Relaxed crystal structures

Li3TlCl6 (R3), relaxed in r2SCANh:
{"group": "R3", "cell": {"a": 6.432, "c": 17.68}, "sites": [["Li", "3a", 0, 0, 0], ["Li", "3a", 0, 0, 0.2037], ["Li", "3a", 0, 0, 0.4978], ["Tl", "3a", 0, 0, 0.6913], ["Cl", "9b", 0.0018, 0.3131, 0.0967], ["Cl", "9b", 0.008, 0.689, 0.5956]]}

TlCl (Pm-3m), relaxed in r2SCANh:
{"group": "Pm-3m", "cell": {"a": 3.839}, "sites": [["Tl", "1a", 0, 0, 0], ["Cl", "1b", 0.5, 0.5, 0.5]]}

TlCdCl3 (Pnma), relaxed in r2SCANh:
{"group": "Pnma", "cell": {"a": 9.024, "b": 3.975, "c": 14.874}, "sites": [["Cd", "4c", 0.168, 0.25, 0.0547], ["Tl", "4c", 0.4369, 0.25, 0.8224], ["Cl", "4c", 0.2854, 0.25, 0.2099], ["Cl", "4c", 0.1685, 0.25, 0.4943], ["Cl", "4c", 0.0213, 0.25, 0.899]]}

LiTlCl2 (I4/mcm), relaxed in r2SCANh:
{"group": "I4/mcm", "cell": {"a": 7.607, "c": 6.667}, "sites": [["Tl", "4a", 0, 0, 0.25], ["Li", "4b", 0, 0.5, 0.25], ["Cl", "8h", 0.1621, 0.6621, 0]]}

LiAuCl2 (P42/mbc), relaxed in r2SCANh:
{"group": "P4_2/mbc", "cell": {"a": 7.549, "c": 6.334}, "sites": [["Au", "4c", 0, 0.5, 0], ["Li", "4b", 0, 0, 0.25], ["Cl", "8h", 0.1024, 0.2113, 0]]}

LiAuCl2 (P2/c), relaxed in r2SCAN:
{"group": "P2/c", "cell": {"a": 7.002, "b": 3.844, "c": 6.322, "beta": 97}, "sites": [["Au", "2d", 0.5, 0, 0], ["Li", "2e", 0, 0.205, 0.25], ["Cl", "4g", 0.1973, 0.2502, 0.9495]]}

TlAuCl2 (Cmme), relaxed in r2SCAN:
{"group": "Cmme", "cell": {"a": 5.841, "b": 14.368, "c": 5.64}, "sites": [["Tl", "4g", 0, 0.25, 0.2424], ["Au", "4c", 0, 0, 0], ["Cl", "8m", 0, 0.1307, 0.7602]]}

Li3AuCl4 (P-1), relaxed in r2SCAN:
{"group": "P-1", "cell": {"a": 10.984, "b": 5.173, "c": 6.255, "alpha": 66.45, "beta": 83.08, "gamma": 74.14}, "sites": [["Au", "1a", 0, 0, 0], ["Au", "1b", 0, 0, 0.5], ["Li", "2i", 0.2483, 0.3893, 0.4893], ["Li", "2i", 0.3221, 0.0682, 0.0676], ["Li", "2i", 0.4572, 0.6603, 0.7224], ["Cl", "2i", 0.1243, 0.3246, 0.8499], ["Cl", "2i", 0.2198, 0.932, 0.467], ["Cl", "2i", 0.3376, 0.5487, 0.0955], ["Cl", "2i", 0.4503, 0.1813, 0.6932]]}

Li4AuCl5 (P-1), relaxed in r2SCANh:
{"group": "P-1", "cell": {"a": 12.92, "b": 5.152, "c": 6.257, "alpha": 66.25, "beta": 84.17, "gamma": 88.16}, "sites": [["Au", "1a", 0, 0, 0], ["Au", "1b", 0, 0, 0.5], ["Li", "2i", 0.2039, 0.5417, 0.4451], ["Li", "2i", 0.2662, 0.2604, 0.0167], ["Li", "2i", 0.375, 0.9363, 0.6436], ["Li", "2i", 0.4517, 0.6557, 0.1991], ["Cl", "2i", 0.1027, 0.3982, 0.8289], ["Cl", "2i", 0.1806, 0.0636, 0.4302], ["Cl", "2i", 0.281, 0.7499, 0.0401], ["Cl", "2i", 0.3684, 0.4491, 0.6229], ["Cl", "2i", 0.4514, 0.1485, 0.212]]}

Li2AuCl3 (P2/c), relaxed in r2SCANh:
{"group": "P2/c", "cell": {"a": 10.017, "b": 3.708, "c": 6.34, "beta": 96.8}, "sites": [["Au", "2a", 0, 0, 0], ["Li", "4g", 0.3511, 0.2388, 0.3896], ["Cl", "4g", 0.2153, 0.2345, 0.0353], ["Cl", "2f", 0.5, 0.7334, 0.25]]}

TlHgCl3 (Pnma), relaxed in r2SCANh:
{"group": "Pnma", "cell": {"a": 9.263, "b": 4.381, "c": 14.079}, "sites": [["Hg", "4c", 0.1716, 0.25, 0.0462], ["Tl", "4c", 0.4533, 0.25, 0.8355], ["Cl", "4c", 0.2697, 0.25, 0.2028], ["Cl", "4c", 0.1555, 0.25, 0.4836], ["Cl", "4c", 0.0455, 0.25, 0.8971]]}

Li4AuCl5 (P2/c), relaxed in r2SCANh:
{"group": "P2/c", "cell": {"a": 15.883, "b": 3.659, "c": 6.304, "beta": 93.35}, "sites": [["Au", "2a", 0, 0, 0], ["Li", "4g", 0.2214, 0.2395, 0.7085], ["Li", "4g", 0.4076, 0.2494, 0.0693], ["Cl", "4g", 0.1354, 0.2353, 0.0245], ["Cl", "4g", 0.3151, 0.258, 0.3883], ["Cl", "2f", 0.5, 0.7524, 0.25]]}

Li4AuCl5 (P-31m), relaxed in r2SCANh:
{"group": "P-31m", "cell": {"a": 6.329, "c": 15.783}, "sites": [["Au", "3f", 0.5, 0, 0], ["Li", "2e", 0, 0, 0.2181], ["Li", "4h", "1/3", "2/3", 0.2214], ["Li", "6k", 0.3324, 0, 0.4073], ["Cl", "6k", 0.3433, 0, 0.134], ["Cl", "6k", 0.67, 0, 0.3145], ["Cl", "1b", 0, 0, 0.5], ["Cl", "2d", "1/3", "2/3", 0.5]]}

Li4AuCl5 (C2/m), relaxed in r2SCANh:
{"group": "C2/m", "cell": {"a": 6.328, "b": 10.96, "c": 15.909, "beta": 97.62}, "sites": [["Au", "2b", 0, 0.5, 0], ["Au", "4e", 0.25, 0.25, 0], ["Li", "4i", 0.4147, 0, 0.2202], ["Li", "8j", 0.4027, 0.3293, 0.2202], ["Li", "4i", 0.8023, 0, 0.4071], ["Li", "8j", 0.8023, 0.3333, 0.4072], ["Cl", "4i", 0.7063, 0, 0.1332], ["Cl", "8j", 0.2133, 0.169, 0.1332], ["Cl", "4i", 0.1036, 0, 0.3105], ["Cl", "8j", 0.1052, 0.3332, 0.316], ["Cl", "2d", 0, 0.5, 0.5], ["Cl", "4h", 0, 0.1656, 0.5]]}
